Relaxed structures: Pm-3m LuPd(110) on Fm-3m CaF2(111)

4 cells of LuPd(110) on 5 of CaF2(111), with [001] along [1-21]; the film is strained by −0.1% and −2.1% in the plane and +1.3% along its normal. The learned potential PET-MAD placed the film on the substrate, for up to three pairs of terminations. DFT then relaxed up to 6 Å on each side of the interface, with the rest of the substrate held and the rest of the film rigid, and the same atoms of each slab alone.

The interface (30 Ca, 60 F, 20 Lu and 20 Pd atoms), relaxed in r2SCAN+rVV10:
130
Lattice="0 6.6465 0 -9.5934 -3.3233 0 0 0 43.2" pbc="T T F"
F -9.589 -3.321 6.839
F -7.67 0.002 6.839
F -3.833 0.002 6.839
F -5.752 3.325 6.839
F -1.914 3.325 6.839
Ca -7.673 -2.217 7.648
Ca -9.591 1.106 7.648
Ca -5.754 1.106 7.648
Ca -1.917 1.106 7.648
Ca -3.835 4.429 7.648
F -9.589 -1.108 8.438
F -5.752 -1.108 8.438
F -7.67 2.216 8.438
F -3.833 2.216 8.438
F -1.914 5.539 8.438
F -7.674 -2.216 9.98
F -5.756 1.107 9.98
F -1.918 1.107 9.98
F -3.837 4.43 9.98
F 0 4.43 9.98
Ca -5.76 -1.108 10.764
Ca -7.678 2.215 10.764
Ca -3.841 2.215 10.764
Ca -0.004 2.215 10.764
Ca -1.922 5.538 10.764
F -7.675 -0.002 11.553
F -3.837 -0.002 11.553
F -5.756 3.322 11.553
F -1.919 3.322 11.553
F 0 6.645 11.553
F -5.756 -1.108 13.124
F -7.675 2.215 13.124
F -3.837 2.216 13.124
F 0 2.215 13.124
F -1.919 5.539 13.124
Ca -7.675 0 13.907
Ca -3.837 0 13.907
Ca 0 0 13.907
Ca -5.756 3.323 13.907
Ca -1.919 3.323 13.907
F -7.675 -2.216 14.69
F -5.756 1.108 14.69
F -1.919 1.108 14.69
F -3.837 4.431 14.69
F 0 4.431 14.69
F -7.675 0 16.257
F -3.837 0 16.257
F 0 0 16.257
F -5.756 3.323 16.257
F -1.919 3.323 16.257
Ca -7.675 -2.216 17.04
Ca -5.756 1.108 17.04
Ca -1.919 1.108 17.04
Ca -3.837 4.431 17.04
Ca 0 4.431 17.04
F -5.756 -1.108 17.824
F -7.675 2.215 17.824
F -3.837 2.216 17.824
F 0 2.215 17.824
F -1.919 5.539 17.824
F -7.657 -2.202 19.398
F -5.788 1.125 19.393
F -1.877 1.123 19.392
F -3.835 4.38 19.397
F -0.016 4.447 19.392
Ca -9.567 -1.104 20.177
Ca -5.746 -1.081 20.191
Ca -7.693 2.218 20.174
Ca -3.831 2.175 20.156
Ca -1.923 5.558 20.188
F -3.824 -0.026 20.82
F -9.52 -3.284 20.992
F -7.756 0.053 20.989
F -5.77 3.308 20.99
F -1.894 3.304 20.991
F -5.808 -0.815 22.45
F -3.822 1.953 22.526
F -1.858 5.754 22.479
F -9.512 -1.126 22.676
F -7.727 2.21 22.682
Ca -5.645 3.194 23.232
Ca -2.015 3.23 23.237
F -3.849 4.387 23.312
Ca -7.677 -0.011 23.43
Ca -9.588 3.3 23.396
Ca -3.833 -0.099 23.483
F -5.864 1.147 24.328
F -1.765 1.158 24.311
F -6.903 -2.022 24.386
F -0.6 4.562 24.356
Lu -1.228 4.646 26.45
Lu -6.29 -1.995 26.461
Lu -6.061 1.317 26.489
Lu -1.499 1.313 26.471
Pd -3.767 -0.456 26.741
Pd -3.773 3.088 26.676
Pd -8.574 -0.351 26.774
Pd -8.569 2.996 26.765
Pd -6.154 -0.357 28.925
Pd -1.381 -0.356 28.918
Pd -6.164 2.996 28.901
Pd -1.369 2.993 28.896
Lu -8.603 -2.007 28.976
Lu -8.527 1.319 28.972
Lu -3.768 1.324 28.953
Lu -3.762 4.628 28.957
Lu -6.163 -2.006 31.357
Pd -8.562 -0.344 31.357
Pd -3.765 -0.344 31.357
Lu -6.163 1.318 31.357
Lu -1.367 1.318 31.357
Pd -8.562 2.979 31.357
Pd -3.765 2.979 31.357
Lu -1.367 4.641 31.357
Lu -8.571 -2.006 33.735
Lu -8.571 1.317 33.735
Lu -3.774 1.317 33.735
Lu -3.774 4.641 33.735
Pd -6.172 -0.342 33.88
Pd -1.375 -0.342 33.88
Pd -6.172 2.981 33.88
Pd -1.375 2.981 33.88
Pd -8.583 -0.339 35.987
Pd -3.786 -0.339 35.987
Pd -8.583 2.984 35.987
Pd -3.786 2.984 35.987
Lu -6.179 -2 36.25
Lu -6.179 1.324 36.25
Lu -1.382 1.324 36.25
Lu -1.382 4.647 36.25

The strained slab of Pm-3m LuPd(110) alone (20 Lu and 20 Pd atoms), relaxed in r2SCAN+rVV10:
40
Lattice="0 6.6465 0 -9.5934 -3.3233 0 0 0 23.04" pbc="T T F"
Lu -6.137 -1.983 6.677
Lu -6.136 1.34 6.677
Lu -1.34 1.34 6.677
Lu -1.34 4.664 6.677
Pd -8.536 -0.321 6.903
Pd -3.74 -0.322 6.903
Pd -8.537 3.002 6.903
Pd -3.74 3.002 6.903
Pd -6.136 -0.322 9.031
Pd -1.339 -0.322 9.031
Pd -6.135 3.001 9.03
Pd -1.339 3.001 9.03
Lu -8.533 -1.984 9.123
Lu -8.533 1.339 9.123
Lu -3.736 1.339 9.123
Lu -3.736 4.662 9.123
Lu -6.13 -1.985 11.521
Pd -8.528 -0.323 11.521
Pd -3.731 -0.323 11.521
Lu -6.13 1.339 11.521
Lu -1.333 1.339 11.521
Pd -8.528 3 11.521
Pd -3.731 3 11.521
Lu -1.333 4.662 11.521
Lu -8.537 -1.985 13.899
Lu -8.537 1.338 13.899
Lu -3.741 1.338 13.899
Lu -3.741 4.662 13.899
Pd -6.138 -0.321 14.045
Pd -1.342 -0.321 14.045
Pd -6.138 3.002 14.045
Pd -1.342 3.002 14.045
Pd -8.549 -0.318 16.151
Pd -3.753 -0.318 16.151
Pd -8.549 3.005 16.151
Pd -3.753 3.005 16.151
Lu -6.145 -1.979 16.414
Lu -6.145 1.345 16.414
Lu -1.349 1.345 16.414
Lu -1.349 4.668 16.414
